Relaxed structures: Fm-3m Al(100) on Ccce AuSn4(010)

5 cells of Al(100) on 1 of AuSn4(010), with [031] along [001]; the film is strained by +3.9% and +3.6% in the plane and −3.5% along its normal. The learned potential PET-MAD placed the film on the substrate, for up to three pairs of terminations. DFT then relaxed up to 6 Å on each side of the interface, with the rest of the substrate held and the rest of the film rigid, and the same atoms of each slab alone.

The interface (Al30Au4Sn16), relaxed in r2SCAN+rVV10:
50
Lattice="6.5157 0 0 0 6.5326 0 0 0 34.56" pbc="T T F"
Au 6.513 6.525 6.603
Sn 4.656 1.823 6.989
Sn 1.807 1.851 7.044
Sn 1.854 4.697 6.984
Sn 4.698 4.671 7.049
Sn 1.076 1.083 9.849
Sn 4.334 2.194 9.88
Sn 2.18 4.349 9.881
Sn 5.443 5.458 9.851
Au 3.258 0 11.404
Au 0 3.266 11.404
Sn 5.453 1.092 12.931
Sn 2.202 2.177 12.946
Sn 4.315 4.359 12.947
Sn 1.058 5.44 12.938
Sn 2.005 0.889 15.713
Sn 4.444 5.598 15.744
Sn 0.819 4.511 15.846
Sn 5.633 1.971 15.855
Au 3.219 3.236 16.811
Al 6.464 6.496 18.152
Al 3.883 1.176 18.316
Al 1.165 2.549 18.332
Al 5.257 3.912 18.339
Al 2.529 5.288 18.315
Al 1.866 0.661 20.218
Al 5.764 1.893 20.228
Al 3.207 3.232 20.226
Al 0.653 4.566 20.23
Al 4.548 5.801 20.22
Al 3.848 1.256 22.156
Al 1.237 2.586 22.159
Al 5.177 3.872 22.158
Al 2.566 5.204 22.157
Al 6.465 6.496 22.165
Al 1.903 0.617 24.107
Al 5.813 1.923 24.107
Al 3.206 3.23 24.107
Al 0.6 4.536 24.107
Al 4.509 5.843 24.107
Al 3.857 1.272 26.056
Al 1.251 2.578 26.056
Al 5.16 3.885 26.056
Al 2.554 5.191 26.056
Al 6.463 6.498 26.056
Al 1.901 0.619 28.024
Al 5.811 1.926 28.024
Al 3.204 3.232 28.024
Al 0.598 4.539 28.024
Al 4.507 5.845 28.024

The strained slab of Fm-3m Al(100) alone (Al30), relaxed in r2SCAN+rVV10:
30
Lattice="6.5157 0 0 0 6.5326 0 0 0 23.04" pbc="T T F"
Al 3.851 1.257 6.624
Al 1.245 2.563 6.624
Al 5.154 3.87 6.624
Al 2.548 5.176 6.624
Al 6.457 6.483 6.624
Al 1.897 0.605 8.594
Al 5.807 1.911 8.594
Al 3.201 3.218 8.594
Al 0.594 4.524 8.594
Al 4.504 5.831 8.594
Al 3.851 1.258 10.54
Al 1.245 2.564 10.54
Al 5.154 3.871 10.54
Al 2.548 5.177 10.54
Al 6.458 6.484 10.54
Al 1.896 0.606 12.499
Al 5.806 1.913 12.499
Al 3.199 3.219 12.499
Al 0.593 4.526 12.499
Al 4.502 5.832 12.499
Al 3.85 1.261 14.448
Al 1.244 2.568 14.448
Al 5.153 3.874 14.448
Al 2.547 5.181 14.448
Al 6.456 6.487 14.448
Al 1.894 0.609 16.415
Al 5.803 1.915 16.415
Al 3.197 3.222 16.415
Al 0.591 4.528 16.415
Al 4.5 5.835 16.415
